Relaxed point defects in OsAsP (Pmn21)

Each is one defect in a periodic cell, named by the atoms that it adds and removes. Nearby atoms may have rearranged, and its site needn't be the most stable one. Unless it was free, the lattice is the bulk crystal's, which may come from another functional.

Os in place of one P atom (As16Os17P15, charge -2, atomic moments summing to 1 μB), loosely relaxed in r2SCAN:
48
Lattice="5.9772 -5.2703 -6.0547 5.9772 5.2703 -6.0547 5.9772 -5.2703 6.0547" pbc="T T T"
Os 10.243 -1.308 -9.108
P 8.983 0.437 -8.262
As 7.447 -2.171 -6.792
As 10.438 -2.171 -6.819
As 13.464 -2.172 -6.82
As 7.479 3.091 -6.803
Os 8.952 -4.045 -6.056
Os 11.951 -4.019 -6.069
Os 14.949 -4.045 -6.056
Os 8.975 1.225 -6.062
Os 5.973 -4.09 -6.046
P 7.518 -5.709 -5.222
P 10.476 -5.661 -5.216
P 13.429 -5.661 -5.216
P 16.384 -5.71 -5.222
P 7.465 -0.382 -5.217
P 10.437 -0.432 -5.223
As 5.976 -3.079 -3.78
As 8.949 -3.086 -3.779
As 11.953 -3.097 -3.773
As 14.957 -3.086 -3.779
As 9.03 2.132 -3.781
As 5.974 2.28 -3.752
Os 7.684 -6.576 -3.053
Os 10.493 -6.467 -3.018
Os 13.414 -6.466 -3.017
Os 4.439 -1.188 -3.032
Os 7.514 -1.189 -3.032
Os 10.452 -1.241 -3.028
Os 5.971 -4.857 -2.33
P 8.943 -4.834 -2.208
P 11.951 -4.839 -2.186
P 2.962 0.414 -2.197
P 5.975 0.444 -2.238
P 8.987 0.415 -2.198
As 10.477 -7.442 -0.737
As 4.487 -2.169 -0.74
As 7.46 -2.169 -0.74
As 10.444 -2.18 -0.748
Os 5.973 -4.085 0.024
Os 8.948 -4.045 -0.008
Os 11.95 -4.015 -0.005
P 7.488 -5.703 0.831
P 10.461 -5.652 0.837
As 5.975 -3.097 2.303
As 8.895 -3.14 2.275
Os 7.478 -6.512 3.026
P 5.975 -4.889 3.859

As in place of one Os atom (As17Os15P16, charge +1), relaxed in r2SCAN:
48
Lattice="5.9772 -5.2703 -6.0547 5.9772 5.2703 -6.0547 5.9772 -5.2703 6.0547" pbc="T T T"
Os 10.421 -1.204 -9.078
P 8.942 0.429 -8.265
As 7.319 -2.154 -6.794
As 10.442 -2.134 -6.805
As 13.438 -2.133 -6.801
As 7.486 3.077 -6.822
Os 9.061 -4.007 -6.079
Os 11.941 -4.001 -6.07
Os 14.816 -4.005 -6.076
Os 8.954 1.233 -6.064
As 6.008 -4.527 -5.889
P 7.706 -5.766 -5.225
P 10.469 -5.653 -5.241
P 13.417 -5.653 -5.236
P 16.207 -5.727 -5.233
P 7.451 -0.391 -5.247
P 10.439 -0.403 -5.227
As 8.963 -3.09 -3.811
As 11.94 -3.079 -3.787
As 14.92 -3.091 -3.811
As 5.963 2.201 -3.775
As 8.962 2.174 -3.765
As 5.967 -3.117 -3.596
Os 4.473 -1.232 -3.054
Os 7.456 -1.229 -3.05
Os 7.486 -6.482 -3.014
Os 10.457 -6.48 -3.04
Os 13.423 -6.484 -3.038
Os 10.431 -1.206 -3.014
P 8.962 -4.839 -2.208
P 11.938 -4.834 -2.207
P 3.009 0.431 -2.196
P 5.962 0.434 -2.218
P 8.918 0.43 -2.19
P 5.968 -4.907 -2.137
As 10.421 -2.182 -0.759
As 10.563 -7.426 -0.745
As 4.473 -2.163 -0.749
As 7.453 -2.161 -0.746
Os 5.962 -4.044 0.013
Os 8.95 -4.029 -0.008
Os 11.941 -3.997 -0.003
P 7.467 -5.669 0.829
P 10.452 -5.661 0.8
As 5.961 -3.051 2.278
As 8.946 -3.091 2.287
Os 7.475 -6.477 3.037
P 5.966 -4.901 3.729

As in place of one Os atom (As17Os15P16, charge +3), loosely relaxed in r2SCAN:
48
Lattice="5.9772 -5.2703 -6.0547 5.9772 5.2703 -6.0547 5.9772 -5.2703 6.0547" pbc="T T T"
Os 10.466 -1.209 -9.107
P 8.954 0.409 -8.255
As 7.55 -2.212 -6.791
As 10.471 -2.157 -6.807
As 13.373 -2.143 -6.808
As 7.456 3.1 -6.804
Os 9.063 -4.042 -6.052
Os 14.916 -4.038 -6.06
Os 5.972 1.23 -6.051
Os 8.951 1.219 -6.059
Os 11.974 -4.047 -6.048
P 16.254 -5.762 -5.209
P 7.718 -5.7 -5.196
P 10.511 -5.709 -5.213
P 13.434 -5.689 -5.204
P 7.458 -0.42 -5.223
P 10.444 -0.409 -5.235
As 8.969 -3.101 -3.791
As 11.958 -3.112 -3.763
As 14.933 -3.097 -3.763
As 5.981 2.174 -3.778
As 8.952 2.157 -3.773
As 5.949 -3.092 -3.639
Os 7.46 -6.454 -3.075
Os 10.453 -6.514 -3.003
Os 13.434 -6.522 -3.015
Os 4.475 -1.22 -3.011
Os 7.465 -1.243 -3.033
Os 10.442 -1.234 -3.035
P 11.957 -4.867 -2.187
P 5.975 -4.849 -2.172
P 8.952 -4.832 -2.214
P 2.999 0.416 -2.18
P 5.984 0.415 -2.199
P 8.936 0.402 -2.203
As 10.214 -7.305 -0.752
As 10.458 -2.197 -0.774
As 4.477 -2.182 -0.737
As 7.468 -2.177 -0.738
As 11.711 -9.316 -0.098
Os 8.958 -4.051 0.001
Os 5.97 -4.049 0
P 7.457 -5.668 0.836
P 10.474 -5.639 0.888
As 5.959 -3.073 2.246
As 8.959 -3.114 2.292
Os 7.466 -6.481 3.034
P 5.936 -4.872 3.657

As in place of one Os atom (As17Os15P16, charge -1), relaxed in r2SCAN:
48
Lattice="5.9772 -5.2703 -6.0547 5.9772 5.2703 -6.0547 5.9772 -5.2703 6.0547" pbc="T T T"
Os 10.424 -1.223 -9.07
P 8.948 0.421 -8.257
As 7.327 -2.148 -6.797
As 10.443 -2.138 -6.804
As 13.443 -2.138 -6.805
As 7.494 3.09 -6.818
Os 9.056 -4.006 -6.076
Os 11.943 -3.998 -6.071
Os 14.831 -4.006 -6.076
Os 8.96 1.239 -6.057
As 5.957 -4.511 -5.934
P 7.674 -5.761 -5.233
P 16.207 -5.77 -5.233
P 10.463 -5.655 -5.239
P 13.425 -5.656 -5.238
P 7.455 -0.389 -5.244
P 10.45 -0.405 -5.231
As 8.938 -3.088 -3.801
As 11.945 -3.086 -3.789
As 14.948 -3.088 -3.8
As 5.965 2.204 -3.773
As 8.973 2.183 -3.764
As 5.966 -3.122 -3.637
Os 7.483 -6.492 -3.016
Os 10.464 -6.47 -3.029
Os 13.418 -6.472 -3.031
Os 4.484 -1.214 -3.027
Os 7.45 -1.213 -3.027
Os 10.433 -1.23 -3.043
P 8.956 -4.847 -2.202
P 11.943 -4.829 -2.199
P 2.995 0.425 -2.196
P 5.966 0.442 -2.213
P 8.938 0.425 -2.197
P 5.965 -4.877 -2.148
As 10.412 -2.184 -0.766
As 10.577 -7.413 -0.744
As 4.491 -2.16 -0.747
As 7.44 -2.161 -0.746
Os 5.965 -4.043 0.025
Os 8.946 -4.031 -0.001
Os 11.941 -3.983 0
P 7.457 -5.675 0.825
P 10.453 -5.658 0.812
As 5.963 -3.064 2.287
As 8.934 -3.088 2.292
Os 7.474 -6.496 3.014
P 5.965 -4.911 3.724

As in place of one Os atom (As17Os15P16, charge -3), loosely relaxed in r2SCAN:
48
Lattice="5.9772 -5.2703 -6.0547 5.9772 5.2703 -6.0547 5.9772 -5.2703 6.0547" pbc="T T T"
Os 10.45 -1.223 -9.086
P 8.971 0.411 -8.261
As 7.562 3.081 -6.854
As 7.328 -2.146 -6.781
As 10.446 -2.136 -6.809
As 13.466 -2.136 -6.808
Os 9.065 -4.01 -6.077
Os 11.956 -3.963 -6.079
Os 14.846 -4.009 -6.074
Os 8.98 1.232 -6.06
P 7.69 -5.775 -5.263
P 16.22 -5.778 -5.263
P 10.494 -5.643 -5.235
P 13.419 -5.643 -5.234
P 7.45 -0.367 -5.239
P 10.413 -0.429 -5.212
As 8.899 -3.124 -3.799
As 15.014 -3.122 -3.797
As 11.956 -2.931 -3.764
As 5.977 2.215 -3.792
As 8.983 2.192 -3.771
As 5.978 -3.121 -3.697
Os 10.19 -1.25 -3.052
Os 7.481 -6.494 -3.031
Os 10.486 -6.475 -3.023
Os 13.423 -6.477 -3.023
Os 4.549 -1.19 -3.02
Os 7.413 -1.192 -3.02
P 5.978 -4.865 -2.162
P 8.958 -4.858 -2.205
P 11.954 -4.781 -2.247
P 3.062 0.462 -2.203
P 5.98 0.467 -2.2
P 8.894 0.464 -2.201
As 10.371 -2.19 -0.8
As 10.604 -7.412 -0.727
As 4.537 -2.174 -0.74
As 7.416 -2.174 -0.74
As 11.953 -9.899 -0.054
Os 8.951 -4.036 -0.006
Os 11.955 -3.951 -0.031
Os 5.977 -4.083 0.064
P 7.521 -5.698 0.844
P 10.483 -5.635 0.817
As 5.976 -3.137 2.349
As 8.951 -3.079 2.284
Os 7.741 -6.519 3.002
P 5.978 -5.179 3.65

As in place of one Os atom (As17Os15P16, charge +2, atomic moments summing to 0.8 μB), loosely relaxed in r2SCAN:
48
Lattice="5.9772 -5.2703 -6.0547 5.9772 5.2703 -6.0547 5.9772 -5.2703 6.0547" pbc="T T T"
Os 10.451 -1.207 -9.105
P 8.953 0.417 -8.253
As 7.579 -2.191 -6.79
As 10.487 -2.148 -6.808
As 13.405 -2.149 -6.815
As 7.454 3.11 -6.803
Os 9.074 -4.032 -6.055
Os 11.971 -4.038 -6.05
Os 14.896 -4.036 -6.063
Os 8.95 1.228 -6.055
P 16.21 -5.765 -5.207
P 7.62 -5.658 -5.233
P 10.486 -5.688 -5.212
P 13.417 -5.69 -5.209
P 7.451 -0.409 -5.214
P 10.447 -0.403 -5.234
As 8.961 -3.101 -3.782
As 11.956 -3.108 -3.765
As 14.933 -3.095 -3.77
As 5.975 2.18 -3.774
As 8.952 2.174 -3.777
As 5.955 -3.102 -3.653
Os 7.456 -6.459 -3.063
Os 10.458 -6.509 -3.013
Os 13.438 -6.519 -3.007
Os 4.475 -1.222 -3.011
Os 7.466 -1.232 -3.02
Os 10.439 -1.232 -3.04
P 11.955 -4.863 -2.188
P 5.961 -4.835 -2.175
P 8.953 -4.847 -2.209
P 3.002 0.415 -2.183
P 5.976 0.419 -2.198
P 8.935 0.412 -2.21
As 10.451 -2.194 -0.775
As 10.321 -7.379 -0.744
As 4.474 -2.175 -0.733
As 7.461 -2.177 -0.738
As 11.783 -9.416 -0.069
Os 8.957 -4.054 -0.002
Os 5.968 -4.049 0.007
Os 11.944 -4.034 0.006
P 7.46 -5.676 0.826
P 10.468 -5.653 0.871
As 5.968 -3.079 2.259
As 8.956 -3.114 2.291
Os 7.471 -6.485 3.03
P 5.945 -4.875 3.669

As in place of one Os atom (As17Os15P16, charge -2, atomic moments summing to 0.7 μB), loosely relaxed in r2SCAN:
48
Lattice="5.9772 -5.2703 -6.0547 5.9772 5.2703 -6.0547 5.9772 -5.2703 6.0547" pbc="T T T"
Os 10.443 -1.217 -9.081
P 8.968 0.418 -8.262
As 7.553 3.082 -6.851
As 7.338 -2.157 -6.792
As 10.447 -2.135 -6.805
As 13.464 -2.135 -6.805
Os 9.07 -4.011 -6.08
Os 11.955 -3.968 -6.08
Os 14.84 -4.013 -6.079
Os 8.976 1.234 -6.063
P 7.696 -5.762 -5.248
P 16.214 -5.763 -5.248
P 10.496 -5.643 -5.235
P 13.416 -5.644 -5.235
P 7.448 -0.375 -5.246
P 10.412 -0.425 -5.21
As 8.919 -3.119 -3.805
As 14.99 -3.118 -3.804
As 11.955 -2.936 -3.762
As 5.979 2.214 -3.789
As 8.974 2.188 -3.772
As 5.977 -3.134 -3.677
Os 7.491 -6.487 -3.027
Os 10.479 -6.481 -3.029
Os 13.432 -6.483 -3.03
Os 4.54 -1.203 -3.034
Os 7.416 -1.204 -3.034
Os 10.201 -1.24 -3.038
P 5.978 -4.882 -2.154
P 8.963 -4.852 -2.207
P 11.955 -4.788 -2.247
P 3.069 0.46 -2.201
P 5.977 0.458 -2.203
P 8.885 0.46 -2.2
As 10.381 -2.189 -0.796
As 10.593 -7.424 -0.737
As 4.527 -2.172 -0.743
As 7.429 -2.172 -0.743
As 11.954 -9.892 -0.012
Os 8.958 -4.035 -0.008
Os 11.956 -3.965 -0.028
Os 5.978 -4.079 0.052
P 7.523 -5.695 0.844
P 10.488 -5.644 0.809
As 5.977 -3.119 2.332
As 8.96 -3.083 2.283
Os 7.731 -6.508 3.015
P 5.978 -5.139 3.64

P in place of one Os atom (As16Os15P17, charge +1), relaxed in r2SCAN:
48
Lattice="5.9772 -5.2703 -6.0547 5.9772 5.2703 -6.0547 5.9772 -5.2703 6.0547" pbc="T T T"
Os 10.442 -1.204 -9.083
P 8.954 0.425 -8.272
As 7.328 -2.177 -6.807
As 10.452 -2.138 -6.812
As 13.457 -2.137 -6.811
As 7.495 3.08 -6.824
Os 9.069 -4.012 -6.089
Os 11.954 -4.007 -6.08
Os 14.84 -4.013 -6.088
Os 8.965 1.237 -6.072
P 5.987 -4.591 -5.884
P 7.467 -0.402 -5.267
P 7.649 -5.715 -5.248
P 10.479 -5.659 -5.25
P 13.433 -5.658 -5.249
P 16.268 -5.708 -5.249
P 10.452 -0.402 -5.231
As 8.979 -3.097 -3.82
As 11.954 -3.081 -3.796
As 14.929 -3.097 -3.819
As 5.978 2.197 -3.787
As 8.969 2.178 -3.778
As 5.977 -3.13 -3.624
Os 4.486 -1.241 -3.068
Os 7.466 -1.24 -3.067
Os 7.493 -6.474 -3.027
Os 10.471 -6.489 -3.049
Os 13.44 -6.491 -3.05
Os 10.444 -1.206 -3.016
P 8.979 -4.844 -2.217
P 11.955 -4.842 -2.217
P 3.024 0.428 -2.205
P 5.975 0.427 -2.23
P 8.927 0.428 -2.204
P 5.979 -4.909 -2.142
As 10.598 -7.446 -0.753
As 4.488 -2.166 -0.758
As 7.468 -2.165 -0.757
As 10.439 -2.188 -0.767
Os 5.978 -4.048 0.009
Os 8.969 -4.031 -0.016
Os 11.956 -4.007 -0.015
P 7.484 -5.672 0.823
P 10.469 -5.671 0.787
As 5.978 -3.064 2.292
As 8.966 -3.092 2.276
Os 7.485 -6.476 3.038
P 5.977 -4.917 3.791

P in place of one Os atom (As16Os15P17, charge +3), loosely relaxed in r2SCAN:
48
Lattice="5.9772 -5.2703 -6.0547 5.9772 5.2703 -6.0547 5.9772 -5.2703 6.0547" pbc="T T T"
Os 10.447 -1.19 -9.11
P 8.954 0.425 -8.273
As 7.634 -2.192 -6.815
As 10.508 -2.122 -6.83
As 13.403 -2.123 -6.83
As 7.484 3.092 -6.817
Os 9.095 -4.022 -6.082
Os 11.954 -4.011 -6.079
Os 14.815 -4.023 -6.082
Os 8.962 1.225 -6.071
P 5.971 -4.46 -5.965
P 7.644 -5.657 -5.26
P 16.263 -5.661 -5.259
P 10.495 -5.684 -5.228
P 13.417 -5.684 -5.23
P 7.457 -0.408 -5.249
P 10.45 -0.394 -5.229
As 8.998 -3.105 -3.808
As 11.956 -3.093 -3.781
As 14.913 -3.105 -3.808
As 5.979 2.199 -3.802
As 8.953 2.165 -3.783
As 5.976 -3.086 -3.564
Os 7.488 -6.459 -3.056
Os 4.487 -1.245 -3.069
Os 7.468 -1.248 -3.071
Os 10.464 -6.526 -3.011
Os 13.45 -6.527 -3.011
Os 10.45 -1.203 -3.005
P 11.956 -4.87 -2.202
P 8.979 -4.845 -2.218
P 3.034 0.424 -2.199
P 5.977 0.426 -2.235
P 8.918 0.424 -2.2
P 5.977 -4.939 -2.139
As 10.304 -7.462 -0.759
As 10.448 -2.18 -0.763
As 4.474 -2.169 -0.746
As 7.481 -2.171 -0.747
Os 5.978 -4.045 -0.006
Os 8.972 -4.048 -0.017
Os 11.956 -4.027 -0.018
P 7.484 -5.667 0.825
P 10.48 -5.679 0.808
As 5.979 -3.069 2.267
As 8.981 -3.107 2.272
Os 7.484 -6.473 3.048
P 5.978 -4.907 3.729

P in place of one Os atom (As16Os15P17, charge -1), loosely relaxed in r2SCAN:
48
Lattice="5.9772 -5.2703 -6.0547 5.9772 5.2703 -6.0547 5.9772 -5.2703 6.0547" pbc="T T T"
Os 10.443 -1.205 -9.082
P 8.952 0.422 -8.256
As 7.314 -2.173 -6.781
As 10.441 -2.134 -6.81
As 13.444 -2.133 -6.811
As 7.497 3.085 -6.819
Os 9.051 -4.004 -6.076
Os 11.945 -3.996 -6.069
Os 14.837 -4.003 -6.077
Os 8.957 1.239 -6.054
P 5.959 -4.614 -5.993
P 7.618 -5.718 -5.265
P 16.265 -5.725 -5.265
P 10.463 -5.653 -5.235
P 13.425 -5.654 -5.235
P 7.454 -0.393 -5.241
P 10.448 -0.406 -5.227
As 8.932 -3.09 -3.795
As 11.943 -3.086 -3.788
As 14.95 -3.089 -3.795
As 5.968 2.208 -3.777
As 8.968 2.195 -3.769
As 5.965 -3.115 -3.69
Os 7.471 -6.474 -3.027
Os 10.467 -6.476 -3.024
Os 13.422 -6.477 -3.025
Os 4.481 -1.211 -3.023
Os 7.448 -1.209 -3.022
Os 10.429 -1.231 -3.033
P 5.968 -4.842 -2.159
P 8.958 -4.847 -2.201
P 11.945 -4.832 -2.197
P 3 0.43 -2.199
P 5.964 0.444 -2.211
P 8.929 0.431 -2.2
As 10.407 -2.19 -0.765
As 10.588 -7.435 -0.728
As 4.494 -2.16 -0.742
As 7.434 -2.161 -0.741
Os 5.961 -4.044 0.045
Os 8.946 -4.03 0.001
Os 11.941 -3.985 -0.002
P 7.457 -5.674 0.828
P 10.453 -5.66 0.815
As 5.965 -3.074 2.327
As 8.943 -3.076 2.287
Os 7.472 -6.496 3.02
P 5.962 -4.953 3.792

P in place of one Os atom (As16Os15P17, charge -3), loosely relaxed in r2SCAN:
48
Lattice="5.9772 -5.2703 -6.0547 5.9772 5.2703 -6.0547 5.9772 -5.2703 6.0547" pbc="T T T"
Os 10.461 -1.207 -9.095
P 8.97 0.412 -8.261
As 7.315 -2.176 -6.77
As 10.444 -2.132 -6.813
As 13.468 -2.132 -6.812
As 7.566 3.078 -6.85
Os 9.062 -4.008 -6.079
Os 11.956 -3.963 -6.077
Os 14.85 -4.008 -6.075
Os 8.978 1.23 -6.058
P 7.633 -5.729 -5.291
P 16.278 -5.731 -5.292
P 10.493 -5.641 -5.232
P 13.42 -5.641 -5.231
P 7.448 -0.374 -5.241
P 10.415 -0.428 -5.206
As 8.901 -3.122 -3.797
As 15.011 -3.118 -3.795
As 11.956 -2.933 -3.76
As 5.977 2.22 -3.795
As 8.974 2.201 -3.774
As 5.979 -3.116 -3.733
Os 7.469 -6.477 -3.04
Os 10.485 -6.479 -3.02
Os 13.423 -6.481 -3.02
Os 4.548 -1.189 -3.02
Os 7.417 -1.191 -3.02
Os 10.194 -1.248 -3.043
P 8.959 -4.857 -2.205
P 5.977 -4.84 -2.169
P 11.954 -4.784 -2.243
P 3.065 0.466 -2.205
P 5.981 0.467 -2.199
P 8.892 0.468 -2.202
As 10.367 -2.193 -0.796
As 10.616 -7.442 -0.715
As 4.537 -2.173 -0.737
As 7.415 -2.172 -0.737
P 11.954 -10.006 -0.099
Os 8.953 -4.037 -0.005
Os 11.954 -3.953 -0.032
Os 5.977 -4.081 0.076
P 7.519 -5.697 0.849
P 10.485 -5.641 0.815
As 8.959 -3.07 2.281
As 5.976 -3.141 2.371
Os 7.737 -6.517 3.011
P 5.978 -5.195 3.713

P in place of one Os atom (As16Os15P17, charge -5), loosely relaxed in r2SCAN:
48
Lattice="5.9772 -5.2703 -6.0547 5.9772 5.2703 -6.0547 5.9772 -5.2703 6.0547" pbc="T T T"
Os 10.668 -1.192 -9.084
P 8.947 0.258 -8.296
As 7.252 -2.18 -6.772
As 10.472 -2.121 -6.83
As 13.479 -2.137 -6.802
As 7.563 3.069 -6.839
Os 9.056 -3.987 -6.086
Os 11.946 -3.962 -6.068
Os 8.96 1.195 -6.059
Os 14.837 -4.027 -6.044
P 7.637 -5.712 -5.286
P 16.323 -5.725 -5.256
P 13.37 -5.65 -5.19
P 10.466 -5.629 -5.223
P 7.423 -0.374 -5.237
P 10.411 -0.433 -5.206
As 14.995 -3.154 -3.758
As 8.884 -3.1 -3.798
As 11.941 -2.923 -3.756
As 5.991 2.21 -3.79
As 8.96 2.195 -3.776
As 5.974 -3.107 -3.739
Os 7.499 -6.465 -3.025
Os 10.423 -6.457 -3.005
Os 13.19 -6.489 -3.008
Os 4.534 -1.191 -3.009
Os 7.4 -1.184 -3.013
Os 10.187 -1.248 -3.036
P 6.011 -4.798 -2.154
P 8.941 -4.834 -2.186
P 11.897 -4.753 -2.231
P 3.051 0.503 -2.231
P 5.969 0.469 -2.194
P 8.886 0.459 -2.187
As 10.366 -2.175 -0.778
As 10.55 -7.429 -0.701
As 4.518 -2.184 -0.73
As 7.396 -2.158 -0.721
P 11.958 -9.988 -0.108
Os 8.939 -3.996 0.007
Os 11.931 -3.949 -0.024
Os 5.968 -4.078 0.08
P 10.451 -5.623 0.829
P 7.524 -5.682 0.857
As 8.948 -2.939 2.32
As 5.932 -3.159 2.378
Os 7.731 -6.519 3.015
P 5.971 -5.19 3.703

P in place of one Os atom (As16Os15P17, charge +2, atomic moments summing to 0.7 μB), loosely relaxed in r2SCAN:
48
Lattice="5.9772 -5.2703 -6.0547 5.9772 5.2703 -6.0547 5.9772 -5.2703 6.0547" pbc="T T T"
Os 10.444 -1.194 -9.101
P 8.951 0.423 -8.274
As 7.493 -2.198 -6.803
As 10.482 -2.131 -6.825
As 13.427 -2.131 -6.825
As 7.486 3.087 -6.822
Os 9.084 -4.016 -6.086
Os 11.955 -4.009 -6.077
Os 14.826 -4.015 -6.085
Os 8.961 1.228 -6.073
P 5.986 -4.503 -5.941
P 7.642 -5.676 -5.256
P 16.273 -5.669 -5.257
P 10.486 -5.673 -5.236
P 13.427 -5.672 -5.235
P 7.457 -0.405 -5.249
P 10.451 -0.401 -5.231
As 8.99 -3.101 -3.812
As 11.957 -3.088 -3.787
As 14.921 -3.101 -3.811
As 5.976 2.198 -3.794
As 8.959 2.172 -3.783
As 5.978 -3.111 -3.603
Os 4.489 -1.244 -3.065
Os 7.468 -1.243 -3.064
Os 7.486 -6.465 -3.046
Os 10.467 -6.511 -3.029
Os 13.439 -6.513 -3.03
Os 10.448 -1.206 -3.012
P 11.953 -4.858 -2.209
P 8.977 -4.846 -2.219
P 3.032 0.427 -2.204
P 5.977 0.425 -2.23
P 8.924 0.426 -2.203
P 5.977 -4.916 -2.144
As 10.448 -2.181 -0.764
As 10.435 -7.464 -0.749
As 4.482 -2.17 -0.749
As 7.475 -2.17 -0.749
Os 5.978 -4.049 0.003
Os 8.973 -4.04 -0.017
Os 11.956 -4.019 -0.015
P 7.484 -5.671 0.822
P 10.479 -5.675 0.804
As 5.976 -3.074 2.283
As 8.973 -3.098 2.271
Os 7.486 -6.476 3.041
P 5.979 -4.913 3.758

P in place of one Os atom (As16Os15P17, charge +4, atomic moments summing to 0.8 μB), loosely relaxed in r2SCAN:
48
Lattice="5.9772 -5.2703 -6.0547 5.9772 5.2703 -6.0547 5.9772 -5.2703 6.0547" pbc="T T T"
Os 10.469 -1.193 -9.121
P 8.96 0.423 -8.276
As 7.64 -2.167 -6.817
As 10.503 -2.132 -6.813
As 13.406 -2.132 -6.814
As 7.478 3.085 -6.818
Os 9.063 -4.026 -6.079
Os 11.956 -4.028 -6.07
Os 14.849 -4.027 -6.08
Os 8.962 1.218 -6.073
P 5.974 -4.359 -5.992
P 7.644 -5.68 -5.247
P 10.492 -5.688 -5.227
P 13.42 -5.688 -5.227
P 16.265 -5.682 -5.246
P 7.456 -0.403 -5.237
P 10.45 -0.395 -5.225
As 8.993 -3.105 -3.804
As 11.957 -3.101 -3.776
As 14.919 -3.106 -3.804
As 5.978 2.18 -3.805
As 8.951 2.158 -3.787
As 5.977 -3.077 -3.565
Os 7.466 -6.463 -3.067
Os 4.487 -1.242 -3.066
Os 7.469 -1.243 -3.066
Os 10.46 -6.529 -3.016
Os 13.453 -6.531 -3.016
Os 10.452 -1.205 -3.006
P 11.956 -4.874 -2.202
P 8.973 -4.846 -2.222
P 3.031 0.423 -2.202
P 5.977 0.421 -2.226
P 8.924 0.423 -2.203
P 5.978 -4.921 -2.145
As 10.292 -7.433 -0.762
As 10.454 -2.186 -0.764
As 4.471 -2.173 -0.749
As 7.484 -2.173 -0.749
Os 8.969 -4.053 -0.018
Os 5.977 -4.044 -0.011
Os 11.955 -4.038 -0.02
P 7.482 -5.666 0.83
P 10.478 -5.674 0.818
As 5.978 -3.07 2.255
As 8.983 -3.113 2.268
Os 7.482 -6.476 3.048
P 5.978 -4.901 3.714

P in place of one Os atom (As16Os15P17, charge -2, atomic moments summing to 0.7 μB), loosely relaxed in r2SCAN:
48
Lattice="5.9772 -5.2703 -6.0547 5.9772 5.2703 -6.0547 5.9772 -5.2703 6.0547" pbc="T T T"
Os 10.454 -1.203 -9.089
P 8.969 0.419 -8.262
As 7.326 -2.181 -6.788
As 10.445 -2.131 -6.808
As 13.466 -2.131 -6.808
As 7.551 3.079 -6.849
Os 9.063 -4.009 -6.085
Os 11.955 -3.969 -6.08
Os 14.847 -4.01 -6.083
Os 8.971 1.236 -6.06
P 7.64 -5.718 -5.271
P 16.271 -5.72 -5.271
P 10.493 -5.641 -5.235
P 13.419 -5.642 -5.234
P 7.446 -0.383 -5.247
P 10.413 -0.423 -5.205
As 8.921 -3.116 -3.805
As 14.988 -3.115 -3.805
As 11.955 -2.937 -3.76
As 5.979 2.217 -3.792
As 8.967 2.196 -3.775
As 5.977 -3.138 -3.703
Os 7.481 -6.473 -3.034
Os 10.478 -6.485 -3.03
Os 13.434 -6.487 -3.03
Os 4.539 -1.205 -3.034
Os 7.417 -1.206 -3.033
Os 10.203 -1.238 -3.031
P 5.978 -4.863 -2.154
P 8.964 -4.85 -2.207
P 11.956 -4.792 -2.246
P 3.071 0.463 -2.205
P 5.977 0.456 -2.204
P 8.882 0.462 -2.204
As 10.382 -2.191 -0.795
As 10.605 -7.448 -0.734
As 4.526 -2.171 -0.74
As 7.429 -2.171 -0.739
P 11.955 -9.982 -0.042
Os 8.962 -4.033 -0.006
Os 11.956 -3.971 -0.03
Os 5.977 -4.078 0.063
P 7.522 -5.693 0.85
P 10.49 -5.651 0.808
As 8.969 -3.074 2.28
As 5.978 -3.123 2.354
Os 7.728 -6.506 3.022
P 5.977 -5.146 3.708
